Relaxed structures: Fm-3m NaCl(100) on Fm-3m GeTe(100)

5 cells of NaCl(100) on 4 of GeTe(100), with [031] along [011]; the film is strained by −4.2% and −4.2% in the plane and +1.8% along its normal. The learned potential PET-MAD placed the film on the substrate, for up to three pairs of terminations. DFT then relaxed up to 6 Å on each side of the interface, with the rest of the substrate held and the rest of the film rigid, and the same atoms of each slab alone.

The interface (35 Cl, 32 Ge, 35 Na and 32 Te atoms), relaxed in r2SCAN+rVV10:
134
Lattice="8.4071 0 0 0 8.4071 0 0 0 56" pbc="T T F"
Te 0.001 4.084 7.342
Te 4.204 4.084 7.342
Te 0.001 8.287 7.342
Te 4.204 8.287 7.342
Ge 2.103 2.269 7.514
Ge 6.306 2.269 7.514
Ge 2.103 6.472 7.514
Ge 6.306 6.472 7.514
Ge 4.2 0.091 10.176
Ge 8.403 0.091 10.176
Ge 4.2 4.295 10.176
Ge 8.403 4.295 10.176
Te 2.103 2.001 10.296
Te 6.306 2.001 10.296
Te 2.103 6.205 10.296
Te 6.306 6.205 10.296
Te 0 0 13.318
Te 4.204 0 13.318
Ge 2.102 2.102 13.318
Ge 6.305 2.102 13.318
Te 0 4.204 13.318
Te 4.204 4.204 13.318
Ge 2.102 6.305 13.318
Ge 6.305 6.305 13.318
Ge 0 0 16.291
Ge 4.204 0 16.291
Te 2.102 2.102 16.291
Te 6.305 2.102 16.291
Ge 0 4.204 16.291
Ge 4.204 4.204 16.291
Te 2.102 6.305 16.291
Te 6.305 6.305 16.291
Te 0 0 19.263
Te 4.204 0 19.263
Ge 2.102 2.102 19.263
Ge 6.305 2.102 19.263
Te 0 4.204 19.263
Te 4.204 4.204 19.263
Ge 2.102 6.305 19.263
Ge 6.305 6.305 19.263
Ge 0 0 22.235
Ge 4.204 0 22.235
Te 2.102 2.102 22.235
Te 6.305 2.102 22.235
Ge 0 4.204 22.235
Ge 4.204 4.204 22.235
Te 2.102 6.305 22.235
Te 6.305 6.305 22.235
Te 4.203 4.156 25.228
Te 0.001 4.157 25.253
Te 4.2 8.359 25.254
Te 8.406 8.357 25.277
Ge 2.109 2.214 25.379
Ge 6.303 2.225 25.383
Ge 2.098 6.407 25.389
Ge 6.29 6.417 25.395
Ge 0 0.195 28.015
Ge 4.207 0.179 27.999
Ge 4.192 4.366 27.996
Ge 8.394 4.387 28
Te 2.112 2.058 28.197
Te 6.299 2.066 28.193
Te 2.096 6.247 28.203
Te 6.287 6.257 28.2
Cl 4.154 4.071 31.425
Cl 5.821 0.678 31.643
Na 3.297 1.558 31.682
Cl 0.765 2.386 31.663
Na 6.663 3.206 31.651
Na 1.646 4.914 31.686
Cl 7.543 5.725 31.657
Na 5.008 6.578 31.667
Cl 2.484 7.451 31.688
Na 8.355 8.258 31.75
Na 5.829 0.692 34.474
Cl 3.313 1.556 34.479
Na 0.781 2.384 34.479
Cl 6.662 3.219 34.469
Na 4.156 4.065 34.457
Cl 1.645 4.902 34.481
Na 7.525 5.734 34.48
Cl 4.998 6.573 34.475
Na 2.479 7.434 34.489
Cl 8.355 8.263 34.513
Cl 5.836 0.699 37.314
Na 3.314 1.539 37.314
Cl 0.791 2.38 37.314
Na 6.676 3.221 37.314
Cl 4.154 4.061 37.314
Na 1.632 4.902 37.314
Cl 7.517 5.743 37.314
Na 4.995 6.583 37.314
Cl 2.473 7.424 37.314
Na 8.358 8.265 37.314
Na 5.836 0.699 40.139
Cl 3.314 1.539 40.139
Na 0.791 2.38 40.139
Cl 6.676 3.221 40.139
Na 4.154 4.061 40.139
Cl 1.632 4.902 40.139
Na 7.517 5.743 40.139
Cl 4.995 6.583 40.139
Na 2.473 7.424 40.139
Cl 8.358 8.265 40.139
Cl 5.836 0.699 42.965
Na 3.314 1.539 42.965
Cl 0.791 2.38 42.965
Na 6.676 3.221 42.965
Cl 4.154 4.061 42.965
Na 1.632 4.902 42.965
Cl 7.517 5.743 42.965
Na 4.995 6.583 42.965
Cl 2.473 7.424 42.965
Na 8.358 8.265 42.965
Na 5.843 0.701 45.813
Cl 3.32 1.541 45.776
Na 0.799 2.382 45.813
Cl 6.683 3.222 45.776
Na 4.162 4.064 45.813
Cl 1.639 4.904 45.776
Na 7.525 5.745 45.813
Cl 5.002 6.585 45.776
Na 2.48 7.427 45.813
Cl 8.364 8.266 45.776
Na 3.32 1.541 48.546
Na 6.683 3.222 48.546
Na 1.639 4.903 48.546
Na 5.002 6.585 48.546
Na 8.365 8.266 48.546
Cl 5.842 0.7 48.673
Cl 0.798 2.381 48.673
Cl 4.161 4.062 48.673
Cl 7.524 5.744 48.673
Cl 2.479 7.425 48.673

The strained slab of Fm-3m NaCl(100) alone (35 Cl and 35 Na atoms), relaxed in r2SCAN+rVV10:
70
Lattice="8.4071 0 0 0 8.4071 0 0 0 30.24" pbc="T T F"
Cl 5.84 0.697 6.587
Cl 0.794 2.38 6.589
Cl 4.157 4.061 6.598
Cl 7.521 5.742 6.588
Cl 2.477 7.424 6.589
Na 3.32 1.541 6.716
Na 6.677 3.222 6.713
Na 1.637 4.902 6.716
Na 4.998 6.581 6.715
Na 8.362 8.265 6.724
Na 5.836 0.699 9.433
Na 0.793 2.379 9.433
Na 7.518 5.742 9.435
Na 2.474 7.423 9.436
Cl 3.313 1.537 9.482
Cl 6.679 3.219 9.48
Na 4.156 4.06 9.452
Cl 1.631 4.901 9.482
Cl 4.996 6.583 9.481
Cl 8.358 8.264 9.483
Cl 5.834 0.698 12.293
Na 3.312 1.539 12.293
Cl 0.789 2.38 12.293
Na 6.675 3.22 12.293
Cl 4.152 4.061 12.293
Na 1.63 4.902 12.293
Cl 7.515 5.742 12.293
Na 4.993 6.583 12.293
Cl 2.471 7.424 12.293
Na 8.356 8.265 12.293
Na 5.834 0.698 15.119
Cl 3.312 1.539 15.119
Na 0.789 2.38 15.119
Cl 6.675 3.22 15.119
Na 4.152 4.061 15.119
Cl 1.63 4.902 15.119
Na 7.515 5.742 15.119
Cl 4.993 6.583 15.119
Na 2.471 7.424 15.119
Cl 8.356 8.265 15.119
Cl 5.834 0.698 17.944
Na 3.312 1.539 17.944
Cl 0.789 2.38 17.944
Na 6.675 3.22 17.944
Cl 4.152 4.061 17.944
Na 1.63 4.902 17.944
Cl 7.515 5.742 17.944
Na 4.993 6.583 17.944
Cl 2.471 7.424 17.944
Na 8.356 8.265 17.944
Na 5.841 0.701 20.792
Cl 3.318 1.54 20.755
Na 0.797 2.382 20.792
Cl 6.681 3.222 20.755
Na 4.16 4.063 20.792
Cl 1.637 4.903 20.755
Na 7.523 5.745 20.792
Cl 5 6.585 20.755
Na 2.478 7.426 20.792
Cl 8.362 8.266 20.755
Na 3.318 1.54 23.525
Na 6.681 3.222 23.525
Na 1.637 4.903 23.525
Na 5 6.585 23.525
Na 8.363 8.266 23.525
Cl 5.84 0.699 23.653
Cl 0.796 2.381 23.653
Cl 4.159 4.062 23.653
Cl 7.522 5.744 23.653
Cl 2.478 7.425 23.653
